Relaxed structures: P42/mnm CrO2(101) on P63/mmc Zn(0001)

1 cell of CrO2(101) on 4 of Zn(0001), with [010] along [1-100]; the film is strained by +3.3% and −0.5% in the plane and −1.5% along its normal. The learned potential PET-MAD placed the film on the substrate, for up to three pairs of terminations. DFT then relaxed up to 6 Å on each side of the interface, with the rest of the substrate held and the rest of the film rigid, and the same atoms of each slab alone.

The interface (10 Cr, 20 O and 20 Zn atoms), relaxed in r2SCAN+rVV10:
50
Lattice="0 4.5514 0 -5.2555 0 0 0 0 35.84" pbc="T T F"
Zn -3.95 0.759 6.686
Zn -1.322 0.759 6.686
Zn -2.636 3.034 6.686
Zn -0.008 3.034 6.686
Zn -2.633 1.516 9.063
Zn -0.005 1.516 9.063
Zn -3.947 3.792 9.063
Zn -1.319 3.792 9.063
Zn -3.942 0.759 11.36
Zn -1.314 0.759 11.36
Zn -2.628 3.034 11.36
Zn 0 3.034 11.36
Zn -2.571 1.535 13.602
Zn -0.038 1.537 13.604
Zn -3.929 3.738 13.884
Zn -1.3 3.989 14.532
Zn -3.943 0.816 15.811
Zn -5.223 2.937 16.505
Zn -2.648 2.884 16.454
Zn -1.412 0.907 17.448
O -2.618 3.974 18.112
O -0.012 4.252 18.078
Cr -3.838 0.602 19.081
Cr -1.178 3.022 19.101
O -2.195 1.524 19.553
O -4.84 2.072 19.621
O -0.985 3.864 20.679
O -3.619 4.321 20.655
Cr -2.086 0.688 21.395
Cr -4.713 2.928 21.398
O -0.529 1.544 22.08
O -3.153 2.078 22.069
O -4.616 3.821 23.056
O -1.99 4.355 23.056
Cr -0.441 0.674 23.773
Cr -3.069 2.95 23.773
O -4.175 1.572 24.498
O -1.547 2.051 24.498
O -2.991 3.848 25.443
O -0.363 4.327 25.443
Cr -4.097 0.674 26.167
Cr -1.469 2.95 26.167
O -2.576 1.572 26.891
O -5.204 2.051 26.891
O -1.391 3.848 27.836
O -4.019 4.327 27.836
Cr -2.498 0.674 28.56
Cr -5.126 2.95 28.56
O -0.977 1.572 29.285
O -3.604 2.051 29.285

The strained slab of P42/mnm CrO2(101) alone (10 Cr and 20 O atoms), relaxed in r2SCAN+rVV10:
30
Lattice="0 4.5514 0 -5.2555 0 0 0 0 25.6" pbc="T T F"
O -2.791 3.651 7.376
O -0.162 3.95 7.376
Cr -4.064 0.229 8.104
Cr -1.436 2.822 8.104
O -2.342 1.31 8.665
O -4.969 1.741 8.665
O -1.235 3.535 9.728
O -3.863 4.066 9.728
Cr -2.303 0.437 10.406
Cr -4.931 2.614 10.406
O -0.745 1.253 11.106
O -3.373 1.798 11.106
O -4.854 3.528 12.082
O -2.227 4.074 12.083
Cr -0.675 0.387 12.8
Cr -3.303 2.663 12.8
O -4.41 1.286 13.524
O -1.782 1.765 13.524
O -3.225 3.562 14.469
O -0.597 4.041 14.469
Cr -4.332 0.387 15.194
Cr -1.704 2.663 15.194
O -2.81 1.286 15.918
O -0.182 1.765 15.918
O -1.626 3.562 16.863
O -4.254 4.041 16.863
Cr -2.732 0.387 17.587
Cr -0.104 2.663 17.587
O -1.211 1.286 18.311
O -3.839 1.765 18.311
